Relaxed surfaces of AlNi7 (Fm-3m)

Miller indices refer to the conventional cell with roughly a = 7.0 Å. A slab's termination, or an adsorbate's site, needn't be the most stable one. Unless it was free, the lattice is the bulk crystal's, which may come from another functional.

A (111) slab (3 Al and 21 Ni atoms, net moment 12.4 μB), relaxed in r2SCAN with the first 8 atoms held:
24
Lattice="4.9553 0 0 -2.4776 4.2914 0 0 0 24.0949" pbc="T T F"
Ni 0 0 11.036
Ni 2.478 0 11.036
Ni -1.239 2.146 11.036
Ni 1.239 2.146 11.036
Ni 0 1.43 13.059
Al 2.478 1.43 13.059
Ni -1.239 3.576 13.059
Ni 1.239 3.576 13.059
Ni 0 1.424 7.025
Ni 2.478 1.43 7.048
Ni -1.244 3.579 7.025
Ni 1.244 3.579 7.025
Ni 1.239 0.715 9.021
Ni 3.716 0.715 9.021
Al 0 2.861 9.018
Ni 2.478 2.861 9.021
Ni 1.229 0.71 15.087
Ni 3.726 0.71 15.087
Ni 0 2.861 15.051
Ni 2.478 2.872 15.087
Ni -1.232 2.149 17.039
Ni 1.232 2.149 17.039
Ni 0 4.284 17.039
Al 0 0 17.212

A (100) slab (3 Al and 21 Ni atoms, net moment 12.3 μB), relaxed in r2SCAN with the first 8 atoms held:
24
Lattice="4.9553 0 0 0 4.9553 0 0 0 22.7398" pbc="T T F"
Ni 1.239 1.239 10.494
Ni 3.716 1.239 10.494
Ni 1.239 3.716 10.494
Ni 3.716 3.716 10.494
Ni 0 0 12.246
Ni 2.478 0 12.246
Ni 0 2.478 12.246
Al 2.478 2.478 12.246
Ni 1.228 1.228 7.048
Ni 3.727 1.228 7.048
Ni 1.228 3.727 7.048
Ni 3.727 3.727 7.048
Ni 2.478 0 8.724
Ni 0 2.478 8.724
Ni 2.478 2.478 8.701
Al 0 0 8.759
Ni 1.234 1.234 14
Ni 3.721 1.234 14
Ni 1.234 3.721 14
Ni 3.721 3.721 14
Ni 2.478 2.478 15.634
Ni 2.478 0 15.677
Ni 0 2.478 15.677
Al 0 0 15.808

A (110) slab (5 Al and 35 Ni atoms, net moment 20.6 μB), relaxed in r2SCAN:
40
Lattice="4.9553 0 0 0 7.0078 0 0 0 26.3682" pbc="T T F"
Ni 1.24 1.735 7.153
Ni 3.715 1.735 7.153
Al 2.478 3.622 8.121
Ni 2.478 0.004 8.294
Ni 0 3.503 8.272
Ni 0 6.986 8.258
Ni 1.237 5.245 9.438
Ni 3.719 5.245 9.438
Ni 1.249 1.753 9.489
Ni 3.707 1.753 9.489
Ni 0 3.495 10.72
Ni 2.478 3.509 10.686
Al 0 6.989 10.714
Ni 2.478 6.993 10.735
Ni 1.238 1.753 11.944
Ni 3.717 1.753 11.944
Ni 1.241 5.249 11.947
Ni 3.714 5.249 11.947
Ni 2.478 0.01 13.184
Ni 0 3.507 13.184
Al 2.478 3.5 13.184
Ni 0 7.005 13.184
Ni 1.238 1.753 14.424
Ni 3.717 1.753 14.424
Ni 1.241 5.249 14.421
Ni 3.714 5.249 14.421
Ni 0 3.495 15.648
Ni 2.478 6.993 15.633
Ni 2.478 3.509 15.682
Al 0 6.989 15.654
Ni 1.249 1.753 16.879
Ni 3.707 1.753 16.879
Ni 1.237 5.245 16.93
Ni 3.719 5.245 16.93
Ni 2.478 0.004 18.074
Ni 0 3.503 18.096
Ni 0 6.986 18.11
Al 2.478 3.622 18.247
Ni 1.24 1.735 19.215
Ni 3.715 1.735 19.215

A (331) slab (7 Al and 49 Ni atoms, net moment 29.2 μB), relaxed in r2SCAN with the first 24 atoms held:
56
Lattice="4.9553 0 0 2.4776 10.7998 0 0 0 24.4301" pbc="T T F"
Ni 2.478 4.547 10.205
Ni 4.955 4.547 10.205
Ni 3.716 9.947 10.205
Ni 6.194 9.947 10.205
Ni 2.478 1.137 11.009
Al 4.955 1.137 11.009
Ni 3.716 6.537 11.009
Ni 6.194 6.537 11.009
Ni 1.239 3.126 11.813
Ni 3.716 3.126 11.813
Ni 2.478 8.526 11.813
Ni 4.955 8.526 11.813
Al 2.478 5.116 12.617
Ni 4.955 5.116 12.617
Ni 3.716 10.516 12.617
Ni 6.194 10.516 12.617
Ni 2.478 1.705 13.421
Ni 4.955 1.705 13.421
Ni 3.716 7.105 13.421
Ni 6.194 7.105 13.421
Ni 1.239 3.695 14.225
Ni 3.716 3.695 14.225
Ni 2.478 9.095 14.225
Al 4.955 9.095 14.225
Ni 1.25 1.981 7.141
Ni 3.706 1.981 7.141
Ni 4.955 7.389 7.1
Ni 2.478 7.411 7.157
Al 2.478 4.034 7.675
Ni 4.955 3.953 7.82
Ni 3.71 9.372 7.801
Ni 6.201 9.372 7.801
Ni 2.478 0.512 8.605
Ni 4.955 0.523 8.575
Ni 3.721 5.918 8.576
Ni 6.19 5.918 8.576
Ni 1.248 2.56 9.399
Ni 3.708 2.56 9.399
Ni 2.478 7.948 9.418
Al 4.955 7.947 9.416
Ni 1.234 0.296 15.018
Ni 3.721 0.296 15.018
Ni 2.478 5.713 15.006
Ni 4.955 5.684 14.999
Ni 3.71 7.696 15.849
Ni 6.201 7.696 15.849
Ni 2.478 2.31 15.869
Al 4.955 2.343 15.912
Ni 1.248 4.346 16.596
Ni 3.707 4.346 16.596
Ni 4.955 9.644 16.623
Ni 2.478 9.678 16.599
Ni 1.246 0.788 17.327
Ni 3.709 0.788 17.327
Ni 4.955 6.276 17.344
Al 2.478 6.312 17.425
